Relaxed point defects in Ca2Ni7ZnP3 (I-4m2)

Each is one defect in a periodic cell, named by the atoms that it adds and removes. Nearby atoms may have rearranged, and its site needn't be the most stable one. Unless it was free, the lattice is the bulk crystal's, which may come from another functional.

One Zn vacancy (Ca16Ni56P24Zn7), relaxed in r2SCAN:
103
Lattice="7.7263 -7.7263 0 1.9316 1.9316 11.917 13.521 -25.1104 11.917" pbc="T T T"
P 7.713 -7.737 2.682
P 3.864 -3.861 2.734
Ca 5.797 -5.813 3.804
Ca 1.916 -1.932 3.805
Ni 11.598 -15.459 4.938
Ni 7.714 -11.582 4.937
Ni 7.713 -7.733 4.94
Ni 3.864 -3.866 4.973
P 11.601 -17.383 5.956
P 7.727 -13.508 5.95
P 7.726 -9.658 5.959
P 3.876 -5.807 5.958
P 7.725 -5.806 5.961
P 3.85 -1.932 5.967
Ni 9.661 -13.522 6.944
Ni 5.801 -9.644 6.977
Ni 9.65 -9.646 6.98
Ni 5.801 -5.803 6.979
Ca 15.45 -23.18 8.099
Ca 11.594 -19.311 8.094
Ca 11.608 -15.454 8.113
Ca 7.726 -11.574 8.112
Ca 7.727 -7.728 8.108
Ca 3.862 -3.867 8.105
P 13.521 -21.246 9.182
P 9.658 -17.384 9.183
P 13.532 -17.371 9.235
P 9.656 -13.522 9.183
P 9.648 -9.645 9.239
P 5.805 -5.808 9.237
Ni 17.373 -27.042 10.368
Ni 15.463 -25.103 10.382
Ni 13.528 -23.169 10.368
Ni 11.59 -21.259 10.381
Ni 15.452 -21.235 10.381
Ni 13.515 -19.324 10.368
Ni 11.579 -17.391 10.382
Ni 9.671 -15.453 10.368
Ni 11.579 -13.524 10.384
Ni 9.657 -11.598 10.37
Ni 5.797 -3.856 10.369
Ni 3.874 -1.93 10.385
Ni 7.725 -9.552 10.477
Ni 5.891 -7.727 10.462
Ni 9.561 -7.726 10.462
Ni 7.727 -5.902 10.478
Ni 17.389 -28.969 11.917
Ni 13.557 -25.075 11.917
Ni 17.384 -25.111 11.918
Zn 15.464 -23.167 11.917
Ni 13.521 -21.247 11.916
Zn 11.578 -19.327 11.917
Ni 13.485 -17.42 11.917
Zn 11.612 -15.457 11.92
Ni 9.654 -13.526 11.917
Zn 7.723 -11.567 11.915
Zn 11.59 -11.59 11.917
Ni 9.692 -9.692 11.917
Ni 5.761 -5.761 11.917
Zn 7.731 -3.886 11.915
Zn 3.841 0.004 11.919
Ni 13.628 -15.453 13.356
Ni 9.657 -11.6 13.449
Ni 7.726 -9.561 13.372
Ni 9.551 -7.725 13.357
Ni 7.727 -5.891 13.372
Ni 5.798 -3.853 13.45
Ni 19.316 -28.987 13.466
Ni 17.372 -27.041 13.453
Ni 15.461 -25.104 13.466
Ni 13.528 -23.169 13.452
Ni 17.395 -23.18 13.453
Ni 15.453 -21.236 13.466
Ni 13.514 -19.326 13.452
Ni 11.58 -17.392 13.466
Ni 11.582 -13.523 13.465
Ni 11.598 -9.657 13.464
P 13.534 -17.373 14.597
P 9.657 -13.523 14.65
P 13.535 -13.532 14.597
P 9.645 -9.648 14.595
P 17.383 -25.11 14.653
P 13.521 -21.248 14.651
Ca 19.317 -27.039 15.736
Ca 15.448 -23.183 15.74
Ca 15.453 -19.298 15.715
Ca 11.604 -15.452 15.72
Ca 11.593 -11.589 15.729
Ca 7.728 -7.727 15.726
Ni 17.388 -25.112 16.888
Ni 13.52 -21.249 16.891
Ni 17.388 -21.246 16.888
Ni 13.53 -17.378 16.855
P 17.377 -23.18 17.882
P 13.522 -19.308 17.869
Ni 19.314 -27.045 18.864
Ni 15.447 -23.188 18.896
Ni 15.454 -19.32 18.863
Ni 11.591 -15.452 18.86
Ca 21.247 -28.988 20.031
Ca 17.366 -25.11 20.036
P 19.318 -27.041 21.101
P 15.441 -23.192 21.154
